Relaxed crystal structures

Nd3ThN4 (Cmmm), relaxed in r2SCAN:
{"group": "Cmmm", "cell": {"a": 7.295, "b": 10.301, "c": 3.654}, "sites": [["Nd", "2a", 0, 0, 0], ["Nd", "4f", 0.25, 0.25, 0.5], ["Th", "2b", 0.5, 0, 0], ["N", "4h", 0.2597, 0, 0.5], ["N", "4i", 0, 0.2561, 0]]}
